Relaxed surfaces of Y3IrO (Cmcm)

Miller indices refer to the conventional cell with roughly a = 3.7 Å, b = 12.2 Å, c = 9.1 Å. A slab's termination, or an adsorbate's site, needn't be the most stable one. Unless it was free, the lattice is the bulk crystal's, which may come from another functional.

A (010) slab with H added as an adsorbate (HIr8O8Y24), relaxed in RPBE with the first 22 atoms held:
41
Lattice="7.5258 0 0 0 9.0966 0 0 0 27.6105" pbc="T T F"
O 0 4.724 6.857
O 3.763 4.724 6.857
Y 0 6.798 7.314
Y 3.763 6.798 7.314
Y 1.881 3.967 7.769
Y 5.644 3.967 7.769
Y 1.881 0.62 8.336
Y 5.644 0.62 8.336
Ir 1.881 6.901 9.361
Ir 5.644 6.901 9.361
Ir 0 2.17 9.656
Ir 3.763 2.17 9.656
Y 0 5.087 10.72
Y 3.763 5.087 10.72
Y 0 8.498 10.958
Y 3.763 8.498 10.958
Y 1.881 2.222 11.802
Y 5.644 2.222 11.802
O 1.881 4.492 12.474
O 5.644 4.492 12.474
O 1.881 9.041 12.637
O 5.644 9.041 12.637
Y 1.9 6.763 13.324
Y 5.626 6.763 13.324
Y 0 3.958 14.118
Y 3.763 3.949 14.211
Y 0 0.53 14.347
Y 3.763 0.54 14.351
Ir 0 6.678 15.42
Ir 3.763 6.625 15.5
Ir 1.829 2.329 15.723
Ir 5.697 2.329 15.723
Y 1.774 5.072 16.88
Y 5.752 5.072 16.88
Y 1.864 8.458 17.267
Y 5.662 8.458 17.267
Y 3.763 2.174 17.699
Y 0 2.21 17.849
O 0 0.091 18.226
O 3.763 0.106 18.165
H 0 4.477 18.305

A (010) slab with H added as an adsorbate (HIr8O8Y24), relaxed in RPBE with the first 22 atoms held:
41
Lattice="7.5258 0 0 0 9.0966 0 0 0 27.6105" pbc="T T F"
O 0 4.724 6.857
O 3.763 4.724 6.857
Y 0 6.798 7.314
Y 3.763 6.798 7.314
Y 1.881 3.967 7.769
Y 5.644 3.967 7.769
Y 1.881 0.62 8.336
Y 5.644 0.62 8.336
Ir 1.881 6.901 9.361
Ir 5.644 6.901 9.361
Ir 0 2.17 9.656
Ir 3.763 2.17 9.656
Y 0 5.087 10.72
Y 3.763 5.087 10.72
Y 0 8.498 10.958
Y 3.763 8.498 10.958
Y 1.881 2.222 11.802
Y 5.644 2.222 11.802
O 1.881 4.492 12.474
O 5.644 4.492 12.474
O 1.881 9.041 12.637
O 5.644 9.041 12.637
Y 5.644 6.748 13.315
Y 1.881 6.765 13.322
Y 0.012 3.939 14.18
Y 3.751 3.939 14.18
Y 3.783 0.521 14.361
Y 7.506 0.521 14.361
Ir 0.011 6.714 15.475
Ir 3.752 6.714 15.475
Ir 1.881 2.257 15.649
Ir 5.644 2.377 15.756
Y 5.644 5.187 16.774
Y 1.881 5.154 16.854
Y 1.881 8.556 17.282
Y 5.644 8.605 17.361
Y 0.101 2.318 17.825
Y 3.662 2.318 17.825
O 0.02 0.236 18.251
O 3.743 0.236 18.251
H 1.881 3.62 18.708

A (010) slab with CO added as an adsorbate (CIr8O9Y24), relaxed in RPBE with the first 22 atoms held:
42
Lattice="7.5258 0 0 0 9.0966 0 0 0 27.6105" pbc="T T F"
O 0 4.724 6.857
O 3.763 4.724 6.857
Y 0 6.798 7.314
Y 3.763 6.798 7.314
Y 1.881 3.967 7.769
Y 5.644 3.967 7.769
Y 1.881 0.62 8.336
Y 5.644 0.62 8.336
Ir 1.881 6.901 9.361
Ir 5.644 6.901 9.361
Ir 0 2.17 9.656
Ir 3.763 2.17 9.656
Y 0 5.087 10.72
Y 3.763 5.087 10.72
Y 0 8.498 10.958
Y 3.763 8.498 10.958
Y 1.881 2.222 11.802
Y 5.644 2.222 11.802
O 1.881 4.492 12.474
O 5.644 4.492 12.474
O 1.881 9.041 12.637
O 5.644 9.041 12.637
Y 1.869 6.772 13.258
Y 5.646 6.777 13.309
Y 3.743 3.953 14.135
Y 0.003 3.959 14.169
Y 3.724 0.489 14.427
Y 7.511 0.512 14.432
Ir 0.054 6.736 15.414
Ir 3.714 6.794 15.442
Ir 1.887 2.376 15.743
Ir 5.602 2.372 15.709
Y 5.563 5.214 16.761
Y 1.938 5.186 16.868
C 7.396 6.543 17.494
Y 5.627 8.471 17.523
Y 1.831 8.511 17.592
Y 7.479 2.333 17.74
Y 3.76 2.227 17.789
O 3.751 0.191 18.399
O 7.449 0.338 18.353
O 0.964 6.601 18.351

A (010) slab with CO added as an adsorbate (CIr8O9Y24), relaxed in RPBE with the first 22 atoms held:
42
Lattice="7.5258 0 0 0 9.0966 0 0 0 27.6105" pbc="T T F"
O 0 4.724 6.857
O 3.763 4.724 6.857
Y 0 6.798 7.314
Y 3.763 6.798 7.314
Y 1.881 3.967 7.769
Y 5.644 3.967 7.769
Y 1.881 0.62 8.336
Y 5.644 0.62 8.336
Ir 1.881 6.901 9.361
Ir 5.644 6.901 9.361
Ir 0 2.17 9.656
Ir 3.763 2.17 9.656
Y 0 5.087 10.72
Y 3.763 5.087 10.72
Y 0 8.498 10.958
Y 3.763 8.498 10.958
Y 1.881 2.222 11.802
Y 5.644 2.222 11.802
O 1.881 4.492 12.474
O 5.644 4.492 12.474
O 1.881 9.041 12.637
O 5.644 9.041 12.637
Y 5.646 6.747 13.303
Y 1.877 6.755 13.346
Y 0.007 3.928 14.187
Y 3.763 3.924 14.176
Y 0.01 0.542 14.344
Y 3.767 0.537 14.347
Ir 7.484 6.645 15.442
Ir 3.807 6.65 15.426
Ir 1.884 2.29 15.69
Ir 5.654 2.374 15.739
Y 5.646 5.043 16.851
Y 1.891 5.088 16.889
Y 1.887 8.442 17.248
Y 5.668 8.438 17.267
Y 3.714 2.135 17.904
Y 0.091 2.165 17.958
O 0.02 0 18.198
O 3.779 0.004 18.192
C 1.813 3.461 18.676
O 2.935 4.188 18.78

A (010) slab with CH3 added as an adsorbate (CH3Ir8O8Y24), relaxed in RPBE with the first 22 atoms held:
44
Lattice="7.5258 0 0 0 9.0966 0 0 0 27.6105" pbc="T T F"
O 0 4.724 6.857
O 3.763 4.724 6.857
Y 0 6.798 7.314
Y 3.763 6.798 7.314
Y 1.881 3.967 7.769
Y 5.644 3.967 7.769
Y 1.881 0.62 8.336
Y 5.644 0.62 8.336
Ir 1.881 6.901 9.361
Ir 5.644 6.901 9.361
Ir 0 2.17 9.656
Ir 3.763 2.17 9.656
Y 0 5.087 10.72
Y 3.763 5.087 10.72
Y 0 8.498 10.958
Y 3.763 8.498 10.958
Y 1.881 2.222 11.802
Y 5.644 2.222 11.802
O 1.881 4.492 12.474
O 5.644 4.492 12.474
O 1.881 9.041 12.637
O 5.644 9.041 12.637
Y 1.901 6.755 13.324
Y 5.625 6.755 13.324
Y 0 3.949 14.132
Y 3.763 3.944 14.215
Y 0 0.519 14.338
Y 3.763 0.539 14.346
Ir 0 6.668 15.43
Ir 3.763 6.611 15.494
Ir 1.827 2.323 15.723
Ir 5.699 2.323 15.723
Y 1.78 5.075 16.882
Y 5.746 5.075 16.882
Y 1.865 8.458 17.259
Y 5.661 8.458 17.259
Y 3.763 2.171 17.678
Y 0 2.206 17.849
O 0 0.089 18.223
O 3.763 0.101 18.154
C 0 4.641 19.049
H 0.867 5.275 19.343
H 6.659 5.275 19.343
H 0 3.877 19.862

A (010) slab with O added as an adsorbate (Ir8O9Y24), relaxed in RPBE with the first 22 atoms held:
41
Lattice="7.5258 0 0 0 9.0966 0 0 0 27.6105" pbc="T T F"
O 0 4.724 6.857
O 3.763 4.724 6.857
Y 0 6.798 7.314
Y 3.763 6.798 7.314
Y 1.881 3.967 7.769
Y 5.644 3.967 7.769
Y 1.881 0.62 8.336
Y 5.644 0.62 8.336
Ir 1.881 6.901 9.361
Ir 5.644 6.901 9.361
Ir 0 2.17 9.656
Ir 3.763 2.17 9.656
Y 0 5.087 10.72
Y 3.763 5.087 10.72
Y 0 8.498 10.958
Y 3.763 8.498 10.958
Y 1.881 2.222 11.802
Y 5.644 2.222 11.802
O 1.881 4.492 12.474
O 5.644 4.492 12.474
O 1.881 9.041 12.637
O 5.644 9.041 12.637
Y 1.9 6.748 13.326
Y 5.626 6.748 13.326
Y 0 3.939 14.152
Y 0 0.508 14.326
Y 3.763 0.515 14.334
Y 3.763 3.951 14.271
Ir 0 6.713 15.383
Ir 3.763 6.66 15.476
Ir 1.847 2.281 15.698
Ir 5.679 2.281 15.698
Y 1.711 5.065 16.974
Y 5.815 5.065 16.974
Y 1.856 8.478 17.253
Y 5.67 8.478 17.253
Y 3.763 2.166 17.677
Y 0 2.241 17.857
O 0 0.057 18.22
O 3.763 0.101 18.16
O 0 4.418 18.166

A (010) slab with O added as an adsorbate (Ir8O9Y24), relaxed in RPBE with the first 22 atoms held:
41
Lattice="7.5258 0 0 0 9.0966 0 0 0 27.6105" pbc="T T F"
O 0 4.724 6.857
O 3.763 4.724 6.857
Y 0 6.798 7.314
Y 3.763 6.798 7.314
Y 1.881 3.967 7.769
Y 5.644 3.967 7.769
Y 1.881 0.62 8.336
Y 5.644 0.62 8.336
Ir 1.881 6.901 9.361
Ir 5.644 6.901 9.361
Ir 0 2.17 9.656
Ir 3.763 2.17 9.656
Y 0 5.087 10.72
Y 3.763 5.087 10.72
Y 0 8.498 10.958
Y 3.763 8.498 10.958
Y 1.881 2.222 11.802
Y 5.644 2.222 11.802
O 1.881 4.492 12.474
O 5.644 4.492 12.474
O 1.881 9.041 12.637
O 5.644 9.041 12.637
Y 1.881 6.731 13.325
Y 5.644 6.746 13.326
Y 3.772 3.92 14.218
Y 7.517 3.92 14.218
Y 0.024 0.502 14.335
Y 3.739 0.502 14.335
Ir 3.772 6.727 15.466
Ir 7.516 6.727 15.466
Ir 5.644 2.141 15.552
Ir 1.881 2.424 15.779
Y 1.881 5.221 16.787
Y 5.644 5.167 16.937
Y 5.644 8.585 17.269
Y 1.881 8.652 17.366
Y 3.92 2.35 17.879
Y 7.369 2.35 17.879
O 3.787 0.241 18.259
O 7.502 0.241 18.259
O 5.644 3.609 18.5

A (010) slab with O2H added as an adsorbate (HIr8O10Y24), relaxed in RPBE with the first 22 atoms held:
43
Lattice="7.5258 0 0 0 9.0966 0 0 0 27.6105" pbc="T T F"
O 0 4.724 6.857
O 3.763 4.724 6.857
Y 0 6.798 7.314
Y 3.763 6.798 7.314
Y 1.881 3.967 7.769
Y 5.644 3.967 7.769
Y 1.881 0.62 8.336
Y 5.644 0.62 8.336
Ir 1.881 6.901 9.361
Ir 5.644 6.901 9.361
Ir 0 2.17 9.656
Ir 3.763 2.17 9.656
Y 0 5.087 10.72
Y 3.763 5.087 10.72
Y 0 8.498 10.958
Y 3.763 8.498 10.958
Y 1.881 2.222 11.802
Y 5.644 2.222 11.802
O 1.881 4.492 12.474
O 5.644 4.492 12.474
O 1.881 9.041 12.637
O 5.644 9.041 12.637
Y 1.839 6.728 13.293
Y 5.692 6.759 13.342
Y 3.793 4.015 14.069
Y 3.797 0.505 14.291
Y 0.007 3.868 14.299
Y 0.131 0.491 14.578
Ir 3.722 6.748 15.437
Ir 0.012 6.429 15.451
Ir 5.408 2.382 15.732
Ir 2.183 2.472 15.682
O 0.088 0.024 16.844
Y 5.498 4.946 16.914
Y 2.04 5.025 16.908
Y 5.547 8.373 17.049
Y 0.162 2.082 17.605
Y 2.088 8.477 17.571
Y 3.631 2.075 18.305
O 4.091 9.033 18.404
O 3.748 4.443 18.585
O 1.694 1.229 18.839
H 3.762 4.974 19.4
